Relaxed crystal structures

Ba(BF4)(PF6) (P-62m), relaxed in r2SCAN:
{"group": "P-62m", "cell": {"a": 10.407, "c": 6.171}, "sites": [["Ba", "1a", 0, 0, 0], ["Ba", "2d", "1/3", "2/3", 0.5], ["B", "3g", 0.2486, 0, 0.5], ["P", "3f", 0.5623, 0, 0], ["F", "3f", 0.4098, 0, 0], ["F", "3f", 0.7174, 0, 0], ["F", "6i", 0.1717, 0, 0.3148], ["F", "6k", 0.1264, 0.39, 0.5], ["F", "12l", 0.1276, 0.6276, 0.1861]]}

SrTmF5 (C2/c), relaxed in r2SCAN:
{"group": "C2/c", "cell": {"a": 4.25, "b": 15.476, "c": 5.604, "beta": 93.18}, "sites": [["Sr", "4e", 0, 0.1751, 0.25], ["Tm", "4e", 0, 0.4245, 0.25], ["F", "4e", 0, 0.8779, 0.25], ["F", "8f", 0.009, 0.3122, 0.0035], ["F", "8f", 0.2331, 0.4632, 0.6001]]}

CsZnF4 (C2/c), relaxed in r2SCAN:
{"group": "C2/c", "cell": {"a": 13.642, "b": 5.638, "c": 5.552, "beta": 113.27}, "sites": [["Cs", "4e", 0, 0.238, 0.25], ["Zn", "4c", 0.25, 0.25, 0], ["F", "8f", 0.1039, 0.2769, 0.8488], ["F", "8f", 0.2368, 0.0449, 0.2546]]}

CsZnF4 (P4/mmm), relaxed in r2SCAN:
{"group": "P4/mmm", "cell": {"a": 3.96, "c": 6.224}, "sites": [["Cs", "1d", 0.5, 0.5, 0.5], ["Zn", "1a", 0, 0, 0], ["F", "2f", 0, 0.5, 0], ["F", "2g", 0, 0, 0.296]]}

CsRb2SiF7 (P4/mbm), relaxed in r2SCAN:
{"group": "P4/mbm", "cell": {"a": 8.031, "c": 5.859}, "sites": [["Cs", "2a", 0, 0, 0], ["Rb", "4h", 0.1935, 0.6935, 0.5], ["Si", "2d", 0, 0.5, 0], ["F", "2b", 0, 0, 0.5], ["F", "4g", 0.1488, 0.6488, 0], ["F", "8k", 0.3948, 0.8948, 0.2068]]}

LiSnF5 (C2/c), relaxed in r2SCAN:
{"group": "C2/c", "cell": {"a": 8.201, "b": 7.079, "c": 7.886, "beta": 119.65}, "sites": [["Li", "4e", 0, 0.4248, 0.25], ["Sn", "4a", 0, 0, 0], ["F", "4e", 0, 0.9208, 0.25], ["F", "8f", 0.0381, 0.2612, 0.453], ["F", "8f", 0.231, 0.4583, 0.8512]]}

LiSnF5 (C2/c), relaxed in r2SCAN:
{"group": "C2/c", "cell": {"a": 8.219, "b": 7.435, "c": 7.936, "beta": 126.72}, "sites": [["Sn", "4a", 0, 0, 0], ["Li", "4b", 0, 0.5, 0], ["F", "4e", 0, 0.0652, 0.25], ["F", "8f", 0.2935, 0.9742, 0.1866], ["F", "8f", 0.027, 0.2535, 0.9648]]}

NaSnF5 (C2/c), relaxed in r2SCAN:
{"group": "C2/c", "cell": {"a": 7.785, "b": 8.089, "c": 7.918, "beta": 120.29}, "sites": [["Sn", "4a", 0, 0, 0], ["Na", "4b", 0, 0.5, 0], ["F", "4e", 0, 0.062, 0.25], ["F", "8f", 0.2895, 0.979, 0.1472], ["F", "8f", 0.0228, 0.2321, 0.9589]]}
